Relaxed structures: P42/mnm SnO2(101) on R-3m LiRhO2(10-14)

2 cells of SnO2(101) on 3 of LiRhO2(10-14), with [10-1] along [20-2-1]; the film is strained by +1.7% and −4.2% in the plane and +1.3% along its normal. The learned potential PET-MAD placed the film on the substrate, for up to three pairs of terminations. DFT then relaxed up to 6 Å on each side of the interface, with the rest of the substrate held and the rest of the film rigid, and the same atoms of each slab alone.

The interface (27 Li, 110 O, 27 Rh and 28 Sn atoms), relaxed in r2SCAN+rVV10:
192
Lattice="0 5.8283 0 -9.1029 0 0 0 0 50.4" pbc="T T F"
Rh -6.073 1.934 6.921
Rh -3.039 1.934 6.921
Rh -0.005 1.934 6.921
O -7.59 0.586 6.966
O -4.555 0.586 6.966
O -1.521 0.586 6.966
O -7.59 3.357 6.982
O -4.556 3.357 6.982
O -1.521 3.357 6.982
Li -6.072 4.983 6.966
Li -3.038 4.983 6.966
Li -0.004 4.983 6.966
O -6.069 2.118 8.898
O -3.035 2.118 8.898
O 0 2.118 8.898
Li -7.598 0.556 8.964
Li -4.563 0.556 8.964
Li -1.529 0.556 8.964
Rh -7.587 3.495 9.022
Rh -4.552 3.495 9.022
Rh -1.518 3.495 9.022
O -6.069 4.878 9.085
O -3.034 4.878 9.085
O 0 4.878 9.085
O -7.584 3.695 11.109
O -4.55 3.695 11.109
O -1.516 3.695 11.109
Rh -6.068 5.09 11.123
Rh -3.034 5.09 11.123
Rh 0 5.09 11.123
O -7.584 0.66 11.156
O -4.55 0.66 11.156
O -1.516 0.66 11.156
Li -6.082 2.197 11.188
Li -3.048 2.197 11.188
Li -0.013 2.197 11.188
Rh -7.586 0.844 13.213
Rh -4.551 0.844 13.213
Rh -1.517 0.844 13.213
Li -7.586 3.758 13.213
Li -4.551 3.758 13.213
Li -1.517 3.758 13.213
O -6.069 5.278 13.166
O -3.034 5.278 13.166
O 0 5.278 13.166
O -6.069 2.237 13.261
O -3.034 2.237 13.261
O 0 2.237 13.261
O -7.586 1.03 15.266
O -4.551 1.03 15.266
O -1.517 1.03 15.266
Rh -6.069 2.424 15.313
Rh -3.034 2.424 15.313
Rh 0 2.424 15.313
Li -6.069 5.338 15.313
Li -3.034 5.338 15.313
Li 0 5.338 15.313
O -7.586 3.817 15.361
O -4.551 3.817 15.361
O -1.517 3.817 15.361
Li -7.586 1.089 17.413
Li -4.551 1.089 17.413
Li -1.517 1.089 17.413
O -6.069 2.61 17.366
O -3.034 2.61 17.366
O 0 2.61 17.366
Rh -7.586 4.003 17.413
Rh -4.551 4.003 17.413
Rh -1.517 4.003 17.413
O -6.069 5.397 17.461
O -3.034 5.397 17.461
O 0 5.397 17.461
O -4.546 4.196 19.449
O -4.544 1.125 19.482
Li -6.075 2.636 19.463
Li -3.001 2.665 19.514
Li -0.026 2.671 19.533
O -7.598 4.191 19.455
O -1.508 4.181 19.461
Rh -6.071 5.579 19.501
Rh -3.025 5.576 19.516
Rh -0.002 5.575 19.535
O -7.598 1.129 19.598
O -1.511 1.14 19.601
O -6.107 2.67 21.446
Rh -4.558 1.335 21.532
Li -7.545 4.14 21.5
Li -4.674 4.12 21.543
O -6.066 5.767 21.543
Rh -7.572 1.331 21.647
O -9.086 5.749 21.609
O -3.013 5.783 21.565
Rh -1.482 1.332 21.655
O -2.986 2.706 21.659
O -9.078 2.752 21.732
Li -1.556 4.252 21.733
O -4.543 1.338 23.497
O -4.627 3.998 23.544
O -7.525 1.707 23.582
O -1.42 1.579 23.696
Rh -3.097 2.796 23.705
Rh -9.043 2.968 23.831
Li -3.271 5.619 23.769
O -1.653 4.205 23.875
Li -5.769 5.499 23.895
Li -0.395 5.704 23.92
Rh -5.949 2.674 24.077
O -7.295 4.261 24.369
O -0.021 0 25.739
O -3.502 2.716 25.704
O -4.361 5.705 25.659
O -8.84 2.909 25.787
Sn -5.251 1.59 26.428
Sn -7.717 4.533 26.426
Sn -3.148 4.456 26.649
Sn -0.806 1.528 26.695
O -6.725 0.373 27.264
O -6.212 3.333 27.263
O -2.218 0.316 27.402
O -1.748 3.241 27.491
O -4.463 1.747 28.345
O -8.502 4.634 28.376
O -8.999 1.725 28.48
O -4.009 4.654 28.468
Sn -7.598 0.458 29.197
Sn -5.404 3.384 29.198
Sn -3.103 0.505 29.254
Sn -0.795 3.423 29.259
O -6.742 2.134 30.044
O -2.197 2.158 30.067
O -6.248 5.057 30.052
O -1.692 5.091 30.057
O -8.496 0.568 31.103
O -3.945 0.568 31.103
O -9.056 3.483 31.105
O -4.505 3.483 31.105
Sn -7.638 2.271 31.915
Sn -3.087 2.271 31.915
Sn -5.362 5.185 31.916
Sn -0.81 5.185 31.916
O -6.22 1.06 32.728
O -1.668 1.06 32.728
O -6.782 3.974 32.727
O -2.23 3.974 32.727
O -8.496 2.391 33.793
O -3.945 2.391 33.793
O -9.056 5.305 33.796
O -4.505 5.305 33.796
Sn -5.362 1.179 34.607
Sn -0.81 1.179 34.607
Sn -7.638 4.093 34.606
Sn -3.087 4.093 34.606
O -6.22 2.882 35.419
O -1.668 2.882 35.419
O -6.782 5.796 35.418
O -2.23 5.796 35.418
O -9.056 1.299 36.487
O -4.505 1.299 36.487
O -8.496 4.213 36.484
O -3.945 4.213 36.484
Sn -7.638 0.087 37.297
Sn -3.087 0.087 37.297
Sn -5.362 3.001 37.298
Sn -0.81 3.001 37.298
O -6.782 1.79 38.109
O -2.23 1.79 38.109
O -6.22 4.704 38.11
O -1.668 4.704 38.11
O -8.525 0.206 39.155
O -3.974 0.206 39.155
O -9.026 3.123 39.155
O -4.474 3.123 39.155
Sn -7.673 1.872 39.989
Sn -3.122 1.872 39.989
Sn -5.327 4.787 39.99
Sn -0.775 4.787 39.99
O -6.253 0.635 40.739
O -1.702 0.635 40.739
O -6.75 3.552 40.738
O -2.198 3.552 40.738
O -8.519 2.008 41.907
O -3.967 2.008 41.907
O -9.036 4.921 41.908
O -4.485 4.921 41.908
Sn -5.547 0.826 42.637
Sn -0.995 0.826 42.637
Sn -7.454 3.74 42.636
Sn -2.902 3.74 42.636
O -6.212 2.463 43.538
O -1.66 2.463 43.538
O -6.795 5.379 43.538
O -2.244 5.379 43.538

The strained slab of P42/mnm SnO2(101) alone (56 O and 28 Sn atoms), relaxed in r2SCAN+rVV10:
84
Lattice="0 5.8283 0 -9.1029 0 0 0 0 32" pbc="T T F"
O -8.506 2.813 7.081
O -3.954 2.813 7.081
O -9.092 5.726 7.083
O -4.541 5.727 7.082
Sn -5.203 1.538 7.976
Sn -0.651 1.538 7.976
Sn -7.843 4.451 7.976
Sn -3.292 4.452 7.975
O -6.785 0.357 8.698
O -2.234 0.357 8.699
O -6.26 3.271 8.7
O -1.71 3.27 8.7
O -9.049 1.718 9.867
O -4.496 1.719 9.867
O -8.55 4.632 9.866
O -3.998 4.632 9.866
Sn -7.626 0.485 10.62
Sn -3.074 0.484 10.62
Sn -5.421 3.399 10.621
Sn -0.869 3.399 10.621
O -6.777 2.156 11.447
O -2.227 2.156 11.447
O -6.27 5.071 11.448
O -1.718 5.071 11.448
O -8.519 0.57 12.496
O -3.968 0.57 12.496
O -9.079 3.484 12.498
O -4.528 3.484 12.498
Sn -7.661 2.272 13.309
Sn -3.11 2.272 13.309
Sn -5.385 5.186 13.31
Sn -0.833 5.186 13.31
O -6.243 1.061 14.121
O -1.691 1.061 14.121
O -6.805 3.975 14.12
O -2.253 3.975 14.12
O -8.519 2.392 15.187
O -3.968 2.392 15.187
O -9.079 5.306 15.189
O -4.528 5.306 15.189
Sn -5.385 1.18 16.001
Sn -0.833 1.18 16.001
Sn -7.661 4.094 15.999
Sn -3.11 4.094 15.999
O -6.243 2.883 16.812
O -1.691 2.883 16.812
O -6.805 5.797 16.811
O -2.253 5.797 16.811
O -9.079 1.3 17.88
O -4.528 1.3 17.88
O -8.519 4.214 17.878
O -3.968 4.214 17.878
Sn -7.661 0.088 18.69
Sn -3.11 0.088 18.69
Sn -5.385 3.003 18.692
Sn -0.833 3.003 18.692
O -6.805 1.791 19.502
O -2.253 1.791 19.502
O -6.243 4.705 19.503
O -1.691 4.705 19.503
O -8.548 0.207 20.548
O -3.997 0.207 20.548
O -9.049 3.124 20.549
O -4.497 3.124 20.549
Sn -7.697 1.873 21.382
Sn -3.145 1.873 21.382
Sn -5.35 4.788 21.383
Sn -0.798 4.788 21.383
O -6.276 0.636 22.132
O -1.725 0.636 22.132
O -6.773 3.553 22.131
O -2.221 3.553 22.131
O -8.542 2.009 23.3
O -3.99 2.009 23.3
O -9.059 4.923 23.302
O -4.508 4.923 23.302
Sn -5.57 0.827 24.03
Sn -1.018 0.827 24.03
Sn -7.477 3.741 24.029
Sn -2.925 3.741 24.029
O -6.235 2.464 24.931
O -1.683 2.464 24.931
O -6.818 5.38 24.931
O -2.267 5.38 24.931
